Relaxed structures: Pm-3m ZrIr3(100) on Pm-3m VTc(110)

5 cells of ZrIr3(100) on 6 of VTc(110), with [02-1] along [1-10]; the film is strained by +2.2% and −3.6% in the plane and +0.8% along its normal. The learned potential PET-MAD placed the film on the substrate, for up to three pairs of terminations. DFT then relaxed up to 6 Å on each side of the interface, with the rest of the substrate held and the rest of the film rigid, and the same atoms of each slab alone.

The interface (45 Ir, 36 Tc, 36 V and 15 Zr atoms), relaxed in r2SCAN+rVV10:
132
Lattice="0 8.4941 0 -9.0093 0 0 0 0 35.84" pbc="T T F"
V -9.002 2.121 6.656
V -5.999 2.121 6.656
V -2.996 2.121 6.656
Tc -7.5 4.243 6.684
Tc -4.497 4.243 6.684
Tc -1.494 4.243 6.684
V -9.002 6.368 6.656
V -5.999 6.368 6.656
V -2.996 6.368 6.656
Tc -7.5 8.49 6.684
Tc -4.497 8.49 6.684
Tc -1.494 8.49 6.684
Tc -7.507 2.121 8.709
Tc -4.504 2.121 8.709
Tc -1.501 2.121 8.709
V -9.007 4.245 8.685
V -6.004 4.245 8.685
V -3.001 4.245 8.685
Tc -7.507 6.368 8.709
Tc -4.504 6.368 8.709
Tc -1.501 6.368 8.709
V -9.007 8.492 8.685
V -6.004 8.492 8.685
V -3.001 8.492 8.685
V -6.007 2.123 10.806
V -3.004 2.123 10.806
V -0.001 2.123 10.806
Tc -7.507 4.246 10.799
Tc -4.504 4.246 10.799
Tc -1.501 4.246 10.799
V -6.007 6.37 10.806
V -3.004 6.37 10.806
V -0.001 6.37 10.806
Tc -7.507 8.493 10.799
Tc -4.504 8.493 10.799
Tc -1.501 8.493 10.799
V 0.001 0.005 12.926
Tc -7.504 2.124 12.92
Tc -4.507 2.118 12.917
Tc -1.498 2.126 12.915
V -8.998 4.241 12.926
V -6.006 4.242 12.931
V -2.998 4.247 12.917
Tc -7.505 6.366 12.932
Tc -4.508 6.37 12.923
Tc -1.498 6.371 12.913
V -6.016 8.492 12.926
V -3.011 8.491 12.912
V -5.989 2.107 15.026
V -2.992 2.118 14.998
V -0.001 2.141 15.035
Tc -4.469 4.261 15.02
Tc -1.456 4.277 15.027
V -8.99 6.36 15.027
V -3.015 6.369 15.009
Tc -7.535 8.472 15.039
Tc -4.543 8.47 15.046
Tc -1.548 8.473 15.006
Tc -7.479 4.261 15.069
V -6.016 6.368 15.054
Tc -1.532 2.131 17.035
Tc -4.431 2.156 17.047
V -0.156 0.007 17.075
Tc -7.521 2.073 17.06
V -5.92 4.172 17.124
V -2.818 4.298 17.131
Tc -1.47 6.397 17.127
V -6.075 0.077 17.214
Tc -4.537 6.302 17.179
V -3.158 8.433 17.182
V -8.871 4.219 17.305
Tc -7.497 6.426 17.267
Ir -4.079 4.001 19.147
Ir -1.903 0.599 19.185
Ir -8.204 8.315 19.227
Ir -1.149 3.196 19.317
Ir -6.692 4.842 19.306
Ir -0.274 5.748 19.308
Ir -2.968 6.538 19.26
Ir -5.63 7.358 19.315
Ir -4.872 1.415 19.362
Ir -7.499 2.371 19.504
Ir -2.094 4.876 21.239
Ir -3.855 8.242 21.24
Ir -0.25 1.477 21.285
Zr -2.986 2.311 21.256
Ir -5.689 3.155 21.308
Zr -4.777 5.686 21.329
Ir -7.473 6.574 21.285
Zr -1.157 7.437 21.309
Zr -6.563 0.591 21.395
Zr -8.418 4.058 21.392
Ir -2.078 0.624 23.27
Ir -4.751 1.461 23.278
Ir -7.48 2.322 23.302
Ir -1.197 3.167 23.279
Ir -3.872 4.01 23.273
Ir -6.58 4.872 23.292
Ir -0.293 5.729 23.294
Ir -2.97 6.564 23.279
Ir -5.657 7.402 23.297
Ir -8.384 8.265 23.286
Zr -6.58 0.62 25.242
Zr -2.976 2.319 25.242
Zr -8.382 4.017 25.242
Zr -4.778 5.716 25.242
Zr -1.174 7.415 25.242
Ir -0.27 1.467 25.282
Ir -5.676 3.166 25.282
Ir -2.072 4.865 25.282
Ir -7.478 6.564 25.282
Ir -3.874 8.262 25.282
Ir -2.07 0.619 27.261
Ir -4.772 1.468 27.271
Ir -7.475 2.317 27.261
Ir -1.168 3.166 27.271
Ir -3.871 4.016 27.261
Ir -6.574 4.865 27.271
Ir -0.268 5.715 27.261
Ir -2.97 6.564 27.271
Ir -5.673 7.414 27.261
Ir -8.376 8.263 27.271
Zr -6.576 0.619 29.237
Ir -0.268 1.466 29.176
Zr -2.972 2.318 29.237
Ir -5.673 3.165 29.176
Zr -8.377 4.017 29.237
Ir -2.069 4.864 29.176
Zr -4.774 5.716 29.237
Ir -7.475 6.563 29.176
Zr -1.17 7.415 29.237
Ir -3.871 8.262 29.176

The strained slab of Pm-3m ZrIr3(100) alone (45 Ir and 15 Zr atoms), relaxed in r2SCAN+rVV10:
60
Lattice="0 8.4941 0 -9.0093 0 0 0 0 23.04" pbc="T T F"
Ir -2.067 0.62 6.59
Ir -4.77 1.469 6.584
Ir -7.473 2.318 6.59
Ir -1.167 3.168 6.584
Ir -3.869 4.017 6.59
Ir -6.572 4.867 6.584
Ir -0.266 5.716 6.59
Ir -2.968 6.566 6.584
Ir -5.671 7.415 6.59
Ir -8.374 8.264 6.584
Zr -6.572 0.62 8.485
Ir -0.265 1.469 8.492
Zr -2.968 2.319 8.485
Ir -5.671 3.168 8.492
Zr -8.374 4.017 8.485
Ir -2.067 4.867 8.492
Zr -4.77 5.716 8.485
Ir -7.473 6.566 8.492
Zr -1.167 7.415 8.485
Ir -3.869 8.264 8.492
Ir -2.067 0.62 10.488
Ir -4.77 1.469 10.485
Ir -7.473 2.319 10.488
Ir -1.167 3.168 10.485
Ir -3.869 4.018 10.488
Ir -6.572 4.867 10.485
Ir -0.266 5.716 10.488
Ir -2.968 6.565 10.485
Ir -5.671 7.415 10.488
Ir -8.374 8.264 10.485
Zr -6.574 0.621 12.439
Zr -2.97 2.32 12.439
Zr -8.376 4.019 12.439
Zr -4.772 5.717 12.439
Zr -1.168 7.416 12.439
Ir -0.265 1.468 12.478
Ir -5.67 3.167 12.478
Ir -2.067 4.866 12.478
Ir -7.472 6.565 12.478
Ir -3.868 8.264 12.478
Ir -2.064 0.62 14.458
Ir -4.766 1.469 14.467
Ir -7.469 2.319 14.458
Ir -1.163 3.168 14.467
Ir -3.865 4.017 14.458
Ir -6.568 4.866 14.467
Ir -0.262 5.716 14.458
Ir -2.964 6.565 14.467
Ir -5.667 7.415 14.458
Ir -8.37 8.264 14.467
Zr -6.57 0.621 16.434
Ir -0.262 1.467 16.373
Zr -2.966 2.319 16.434
Ir -5.667 3.166 16.373
Zr -8.372 4.018 16.434
Ir -2.064 4.865 16.373
Zr -4.768 5.717 16.434
Ir -7.469 6.564 16.373
Zr -1.164 7.416 16.434
Ir -3.865 8.263 16.373

The interface (45 Ir, 36 Tc, 36 V and 15 Zr atoms), relaxed in r2SCAN+rVV10:
132
Lattice="0 8.4941 0 -9.0093 0 0 0 0 35.84" pbc="T T F"
V -9.002 2.121 6.609
V -5.999 2.121 6.609
V -2.996 2.121 6.609
Tc -7.5 4.243 6.636
Tc -4.497 4.243 6.636
Tc -1.494 4.243 6.636
V -9.002 6.368 6.609
V -5.999 6.368 6.609
V -2.996 6.368 6.609
Tc -7.5 8.49 6.636
Tc -4.497 8.49 6.636
Tc -1.494 8.49 6.636
V -9.007 4.245 8.638
V -6.004 4.245 8.638
V -3.001 4.245 8.638
V -9.007 8.492 8.638
V -6.004 8.492 8.638
V -3.001 8.492 8.638
Tc -7.507 2.121 8.661
Tc -4.504 2.121 8.661
Tc -1.501 2.121 8.661
Tc -7.507 6.368 8.661
Tc -4.504 6.368 8.661
Tc -1.501 6.368 8.661
V -6.007 2.123 10.759
V -3.004 2.123 10.759
V -0.001 2.123 10.759
Tc -7.507 4.246 10.752
Tc -4.504 4.246 10.752
Tc -1.501 4.246 10.752
V -6.007 6.37 10.759
V -3.004 6.37 10.759
V -0.001 6.37 10.759
Tc -7.507 8.493 10.752
Tc -4.504 8.493 10.752
Tc -1.501 8.493 10.752
V -3.013 0.007 12.868
Tc -7.5 2.125 12.875
Tc -4.498 2.128 12.88
Tc -1.496 2.132 12.874
V -6.007 4.239 12.877
V 0 4.246 12.868
V -3.002 4.253 12.877
Tc -7.515 6.359 12.873
Tc -4.513 6.363 12.88
Tc -1.51 6.366 12.875
V -5.996 8.485 12.868
V 0 8.493 12.863
Tc -1.514 0.007 14.94
Tc -7.494 8.485 14.94
V -5.987 2.108 14.985
V -2.999 2.141 15.005
V -8.996 2.176 14.956
Tc -7.51 4.235 15.023
Tc -4.505 4.245 15.016
Tc -1.5 4.257 15.023
V -0.015 6.315 14.956
V -6.012 6.35 15.005
V -3.024 6.384 14.985
Tc -4.504 8.492 14.988
V -9.007 0 16.78
V -2.973 0.027 17.104
Tc -7.435 2.076 17.09
Tc -4.309 2.134 17.107
Tc -1.388 2.099 17.142
V -5.997 4.137 17.092
V -3.011 4.353 17.093
Tc -7.624 6.391 17.142
Tc -4.703 6.356 17.107
Tc -1.576 6.416 17.09
V -6.034 8.464 17.104
V -0.001 4.245 17.212
Ir -4.508 4.243 19.299
Ir -2.745 0.867 19.416
Ir -8.211 2.597 19.448
Ir -0.806 5.885 19.448
Ir -6.272 7.618 19.415
Zr -5.528 1.723 19.475
Zr -3.488 6.761 19.474
Zr -0.005 8.487 19.465
Zr -1.851 3.411 19.551
Zr -7.166 5.071 19.55
Ir -7.227 0.827 21.396
Ir -0.914 1.692 21.417
Ir -3.644 2.556 21.4
Ir -6.32 3.382 21.436
Ir -2.698 5.102 21.436
Ir -5.374 5.928 21.399
Ir -8.103 6.791 21.417
Ir -1.79 7.656 21.397
Ir -4.508 8.489 21.378
Ir -0.004 4.241 21.47
Ir -2.71 0.845 23.421
Zr -5.403 1.685 23.41
Ir -8.115 2.538 23.432
Zr -1.815 3.388 23.418
Ir -4.509 4.242 23.425
Zr -7.203 5.095 23.418
Ir -0.902 5.945 23.432
Zr -3.615 6.798 23.41
Ir -6.307 7.638 23.421
Zr -0.004 8.489 23.422
Ir -7.212 0.844 25.398
Ir -0.905 1.694 25.389
Ir -3.608 2.542 25.398
Ir -6.31 3.392 25.389
Ir -0.005 4.241 25.398
Ir -2.706 5.091 25.389
Ir -5.41 5.94 25.398
Ir -8.112 6.79 25.389
Ir -1.807 7.639 25.398
Ir -4.508 8.489 25.389
Ir -2.707 0.843 27.4
Zr -5.408 1.693 27.363
Ir -8.113 2.542 27.4
Zr -1.805 3.392 27.363
Ir -4.509 4.241 27.4
Zr -7.21 5.091 27.363
Ir -0.905 5.94 27.4
Zr -3.607 6.79 27.363
Ir -6.311 7.638 27.4
Zr -0.003 8.488 27.363
Ir -7.209 0.842 29.269
Ir -0.903 1.692 29.265
Ir -3.605 2.54 29.269
Ir -6.308 3.391 29.265
Ir -0.002 4.239 29.269
Ir -2.705 5.09 29.265
Ir -5.407 5.938 29.269
Ir -8.11 6.788 29.265
Ir -1.804 7.637 29.269
Ir -4.507 8.487 29.265

The strained slab of Pm-3m ZrIr3(100) alone (45 Ir and 15 Zr atoms), relaxed in r2SCAN+rVV10:
60
Lattice="0 8.4941 0 -9.0093 0 0 0 0 23.04" pbc="T T F"
Zr -5.41 1.693 6.627
Zr -1.806 3.392 6.627
Zr -7.211 5.09 6.627
Zr -3.607 6.789 6.627
Zr -0.004 8.488 6.627
Ir -2.707 0.843 6.696
Ir -8.112 2.541 6.696
Ir -4.509 4.24 6.696
Ir -0.905 5.939 6.696
Ir -6.31 7.638 6.696
Ir -7.211 0.843 8.591
Ir -0.905 1.692 8.583
Ir -3.608 2.542 8.591
Ir -6.311 3.391 8.584
Ir -0.004 4.241 8.591
Ir -2.707 5.09 8.584
Ir -5.409 5.939 8.591
Ir -8.113 6.789 8.583
Ir -1.806 7.638 8.591
Ir -4.509 8.488 8.583
Ir -2.706 0.843 10.581
Zr -5.41 1.693 10.59
Ir -8.112 2.542 10.581
Zr -1.806 3.392 10.59
Ir -4.508 4.241 10.581
Zr -7.212 5.09 10.59
Ir -0.904 5.94 10.581
Zr -3.608 6.789 10.59
Ir -6.31 7.638 10.581
Zr -0.004 8.488 10.59
Ir -7.212 0.843 12.563
Ir -0.905 1.693 12.553
Ir -3.608 2.542 12.563
Ir -6.31 3.392 12.553
Ir -0.005 4.241 12.563
Ir -2.707 5.091 12.553
Ir -5.41 5.94 12.563
Ir -8.112 6.79 12.553
Ir -1.807 7.638 12.563
Ir -4.508 8.488 12.553
Zr -5.409 1.693 14.528
Zr -1.805 3.392 14.528
Zr -7.21 5.09 14.528
Zr -3.607 6.789 14.528
Zr -0.003 8.488 14.528
Ir -2.707 0.843 14.565
Ir -8.113 2.542 14.565
Ir -4.509 4.24 14.565
Ir -0.905 5.939 14.565
Ir -6.311 7.638 14.565
Ir -7.209 0.841 16.434
Ir -0.903 1.691 16.429
Ir -3.606 2.54 16.434
Ir -6.309 3.39 16.429
Ir -0.002 4.239 16.434
Ir -2.705 5.089 16.429
Ir -5.407 5.937 16.434
Ir -8.111 6.788 16.429
Ir -1.804 7.636 16.434
Ir -4.507 8.487 16.429
